Relaxed point defects in AcGe3 (P63/mmc)

Each is one defect in a periodic cell, named by the atoms that it adds and removes. Nearby atoms may have rearranged, and its site needn't be the most stable one. Unless it was free, the lattice is the bulk crystal's, which may come from another functional.

One interstitial H atom (Ac2Ge6H), relaxed in r2SCAN with the lattice free:
9
Lattice="-0.0115 -0.0068 5.1809 3.3039 5.7144 -0.0148 -3.2969 5.7103 0.0001" pbc="T T T"
Ac -0.115 3.906 1.173
Ge -2.097 6.588 1.286
Ge 1.866 6.589 1.351
Ge -0.135 9.965 1.424
Ge -0.119 1.636 3.748
Ge -2.043 5.057 3.675
Ge 1.863 5.068 3.813
Ac -0.102 7.721 3.927
H 1.073 9.473 5.133
